Relaxed structures: TaNbCo

In TaNbCo, one Co atom in 12 was replaced by Zn or Ir. All runs used one cell of 36 atoms, in which the atoms and the lattice relaxed.

TaNbCo (Fmmm), relaxed in BEEF-vdW (VASP):
{"group": "Fmmm", "cell": {"a": 4.994, "b": 8.602, "c": 8.737}, "sites": [["Co", "8f", 0.25, 0.25, 0.25], ["Nb", "8h", 0, 0.1598, 0.5], ["Ta", "8i", 0, 0, 0.1608]]}

TaNbCo (Fmmm), relaxed in r2SCAN+rVV10 (our DFT code):
{"group": "Fmmm", "cell": {"a": 4.969, "b": 8.469, "c": 8.682}, "sites": [["Co", "8f", 0.25, 0.25, 0.25], ["Nb", "8h", 0, 0.1603, 0.5], ["Ta", "8i", 0, 0, 0.161]]}

TaNbCo (Fmmm), relaxed in HSE06 (our DFT code):
{"group": "Fmmm", "cell": {"a": 5.033, "b": 8.248, "c": 8.803}, "sites": [["Co", "8f", 0.25, 0.25, 0.25], ["Nb", "8h", 0, 0.1604, 0.5], ["Ta", "8i", 0, 0, 0.1609]]}

Zn substituting for Co in TaNbCo (Fmmm), 1 in 12, relaxed in r2SCAN (our DFT code):
{"group": "C222", "cell": {"a": 8.743, "b": 14.903, "c": 8.549}, "sites": [["Co", "2b", 0, 0.5, 0], ["Co", "2c", 0, 0.5, 0.5], ["Co", "2d", 0, 0, 0.5], ["Co", "4g", 0, 0.1676, 0], ["Co", "4g", 0, 0.3327, 0], ["Co", "4h", 0, 0.1666, 0.5], ["Co", "4h", 0, 0.3332, 0.5], ["Nb", "4k", 0.25, 0.25, 0.5872], ["Nb", "4k", 0.25, 0.25, 0.9066], ["Nb", "8l", 0.2432, 0.4147, 0.0898], ["Nb", "8l", 0.2491, 0.4168, 0.4092], ["Ta", "8l", 0.0887, 0.4164, 0.7492], ["Ta", "8l", 0.0891, 0.2495, 0.2497], ["Ta", "8l", 0.0901, 0.085, 0.743], ["Zn", "2a", 0, 0, 0]]}

Zn substituting for Co in TaNbCo (Fmmm), 1 in 12, relaxed in PBEsol (our DFT code):
{"group": "C222", "cell": {"a": 8.669, "b": 14.76, "c": 8.544}, "sites": [["Co", "2b", 0, 0.5, 0], ["Co", "2c", 0, 0.5, 0.5], ["Co", "2d", 0, 0, 0.5], ["Co", "4g", 0, 0.1681, 0], ["Co", "4g", 0, 0.3326, 0], ["Co", "4h", 0, 0.1667, 0.5], ["Co", "4h", 0, 0.3333, 0.5], ["Nb", "4k", 0.25, 0.25, 0.5877], ["Nb", "4k", 0.25, 0.25, 0.9061], ["Nb", "8l", 0.2442, 0.4146, 0.0903], ["Nb", "8l", 0.2495, 0.4169, 0.4088], ["Ta", "8l", 0.0892, 0.4165, 0.7495], ["Ta", "8l", 0.0894, 0.2498, 0.2501], ["Ta", "8l", 0.0901, 0.085, 0.7441], ["Zn", "2a", 0, 0, 0]]}

Zn substituting for Co in TaNbCo (Fmmm), 1 in 12, relaxed in BEEF-vdW (VASP):
{"group": "C222", "cell": {"a": 8.774, "b": 14.954, "c": 8.648}, "sites": [["Co", "2b", 0, 0.5, 0], ["Co", "2c", 0, 0.5, 0.5], ["Co", "2d", 0, 0, 0.5], ["Co", "4g", 0, 0.1681, 0], ["Co", "4g", 0, 0.3327, 0], ["Co", "4h", 0, 0.1667, 0.5], ["Co", "4h", 0, 0.3334, 0.5], ["Nb", "4k", 0.25, 0.25, 0.5877], ["Nb", "4k", 0.25, 0.25, 0.9059], ["Nb", "8l", 0.2439, 0.4146, 0.0906], ["Nb", "8l", 0.2495, 0.4168, 0.4087], ["Ta", "8l", 0.0892, 0.4165, 0.7495], ["Ta", "8l", 0.0895, 0.2498, 0.2501], ["Ta", "8l", 0.0903, 0.085, 0.7438], ["Zn", "2a", 0, 0, 0]]}

Zn substituting for Co in TaNbCo (Fmmm), 1 in 12, relaxed in r2SCAN+rVV10 (our DFT code):
{"group": "C222", "cell": {"a": 8.718, "b": 14.859, "c": 8.528}, "sites": [["Co", "2b", 0, 0.5, 0], ["Co", "2c", 0, 0.5, 0.5], ["Co", "2d", 0, 0, 0.5], ["Co", "4g", 0, 0.1675, 0], ["Co", "4g", 0, 0.3327, 0], ["Co", "4h", 0, 0.1666, 0.5], ["Co", "4h", 0, 0.3332, 0.5], ["Nb", "4k", 0.25, 0.25, 0.5874], ["Nb", "4k", 0.25, 0.25, 0.9066], ["Nb", "8l", 0.2435, 0.4148, 0.0901], ["Nb", "8l", 0.2492, 0.4168, 0.4092], ["Ta", "8l", 0.0888, 0.4164, 0.7492], ["Ta", "8l", 0.0892, 0.2495, 0.2497], ["Ta", "8l", 0.0902, 0.0849, 0.7432], ["Zn", "2a", 0, 0, 0]]}

Zn substituting for Co in TaNbCo (Fmmm), 1 in 12, relaxed in HSE06 (our DFT code):
{"group": "C222", "cell": {"a": 8.764, "b": 14.991, "c": 8.422}, "sites": [["Co", "2b", 0, 0.5, 0], ["Co", "2c", 0, 0.5, 0.5], ["Co", "2d", 0, 0, 0.5], ["Co", "4g", 0, 0.1668, 0], ["Co", "4g", 0, 0.3328, 0], ["Co", "4h", 0, 0.1665, 0.5], ["Co", "4h", 0, 0.3331, 0.5], ["Nb", "4k", 0.25, 0.25, 0.5864], ["Nb", "4k", 0.25, 0.25, 0.9069], ["Nb", "8l", 0.2408, 0.415, 0.0896], ["Nb", "8l", 0.2478, 0.4164, 0.4098], ["Ta", "8l", 0.0883, 0.4161, 0.7482], ["Ta", "8l", 0.0889, 0.2486, 0.2481], ["Ta", "8l", 0.0907, 0.085, 0.74], ["Zn", "2a", 0, 0, 0]]}

Ir substituting for Co in TaNbCo (Fmmm), 1 in 12, relaxed in r2SCAN (our DFT code):
{"group": "C222", "cell": {"a": 8.742, "b": 15.005, "c": 8.524}, "sites": [["Co", "2b", 0, 0.5, 0], ["Co", "2c", 0, 0.5, 0.5], ["Co", "2d", 0, 0, 0.5], ["Co", "4g", 0, 0.1695, 0], ["Co", "4g", 0, 0.3336, 0], ["Co", "4h", 0, 0.1671, 0.5], ["Co", "4h", 0, 0.3331, 0.5], ["Ir", "2a", 0, 0, 0], ["Nb", "4k", 0.25, 0.25, 0.588], ["Nb", "4k", 0.25, 0.25, 0.9095], ["Nb", "8l", 0.2436, 0.4147, 0.0911], ["Nb", "8l", 0.2487, 0.4165, 0.4103], ["Ta", "8l", 0.0883, 0.4164, 0.7487], ["Ta", "8l", 0.0888, 0.2497, 0.2498], ["Ta", "8l", 0.091, 0.0853, 0.7435]]}

Ir substituting for Co in TaNbCo (Fmmm), 1 in 12, relaxed in PBEsol (our DFT code):
{"group": "C222", "cell": {"a": 8.671, "b": 14.851, "c": 8.527}, "sites": [["Co", "2b", 0, 0.5, 0], ["Co", "2c", 0, 0.5, 0.5], ["Co", "2d", 0, 0, 0.5], ["Co", "4g", 0, 0.1695, 0], ["Co", "4g", 0, 0.3337, 0], ["Co", "4h", 0, 0.1672, 0.5], ["Co", "4h", 0, 0.3331, 0.5], ["Ir", "2a", 0, 0, 0], ["Nb", "4k", 0.25, 0.25, 0.5887], ["Nb", "4k", 0.25, 0.25, 0.9093], ["Nb", "8l", 0.2439, 0.4147, 0.0918], ["Nb", "8l", 0.2489, 0.4164, 0.4102], ["Ta", "8l", 0.0885, 0.4164, 0.7489], ["Ta", "8l", 0.0889, 0.2498, 0.25], ["Ta", "8l", 0.0911, 0.0854, 0.7437]]}

Ir substituting for Co in TaNbCo (Fmmm), 1 in 12, relaxed in BEEF-vdW (VASP):
{"group": "C222", "cell": {"a": 8.77, "b": 15.038, "c": 8.633}, "sites": [["Co", "2b", 0, 0.5, 0], ["Co", "2c", 0, 0.5, 0.5], ["Co", "2d", 0, 0, 0.5], ["Co", "4g", 0, 0.1695, 0], ["Co", "4g", 0, 0.3336, 0], ["Co", "4h", 0, 0.1672, 0.5], ["Co", "4h", 0, 0.3331, 0.5], ["Ir", "2a", 0, 0, 0], ["Nb", "4k", 0.25, 0.25, 0.5889], ["Nb", "4k", 0.25, 0.25, 0.9092], ["Nb", "8l", 0.244, 0.4147, 0.0919], ["Nb", "8l", 0.249, 0.4164, 0.4101], ["Ta", "8l", 0.0886, 0.4164, 0.749], ["Ta", "8l", 0.0891, 0.2498, 0.25], ["Ta", "8l", 0.0912, 0.0853, 0.744]]}

Ir substituting for Co in TaNbCo (Fmmm), 1 in 12, relaxed in r2SCAN+rVV10 (our DFT code):
{"group": "C222", "cell": {"a": 8.714, "b": 14.963, "c": 8.505}, "sites": [["Co", "2b", 0, 0.5, 0], ["Co", "2c", 0, 0.5, 0.5], ["Co", "2d", 0, 0, 0.5], ["Co", "4g", 0, 0.1695, 0], ["Co", "4g", 0, 0.3336, 0], ["Co", "4h", 0, 0.1672, 0.5], ["Co", "4h", 0, 0.3331, 0.5], ["Ir", "2a", 0, 0, 0], ["Nb", "4k", 0.25, 0.25, 0.5881], ["Nb", "4k", 0.25, 0.25, 0.9094], ["Nb", "8l", 0.2437, 0.4147, 0.0912], ["Nb", "8l", 0.2487, 0.4165, 0.4102], ["Ta", "8l", 0.0884, 0.4164, 0.7487], ["Ta", "8l", 0.0888, 0.2497, 0.2499], ["Ta", "8l", 0.0911, 0.0853, 0.7435]]}

Ir substituting for Co in TaNbCo (Fmmm), 1 in 12, relaxed in HSE06 (our DFT code):
{"group": "C222", "cell": {"a": 8.805, "b": 15.137, "c": 8.322}, "sites": [["Co", "2b", 0, 0.5, 0], ["Co", "2c", 0, 0.5, 0.5], ["Co", "2d", 0, 0, 0.5], ["Co", "4g", 0, 0.1691, 0], ["Co", "4g", 0, 0.3333, 0], ["Co", "4h", 0, 0.1671, 0.5], ["Co", "4h", 0, 0.3331, 0.5], ["Ir", "2a", 0, 0, 0], ["Nb", "4k", 0.25, 0.25, 0.5871], ["Nb", "4k", 0.25, 0.25, 0.9093], ["Nb", "8l", 0.2438, 0.4148, 0.0904], ["Nb", "8l", 0.2483, 0.4165, 0.4101], ["Ta", "8l", 0.0882, 0.4164, 0.7484], ["Ta", "8l", 0.0887, 0.2497, 0.2495], ["Ta", "8l", 0.0915, 0.0853, 0.7426]]}
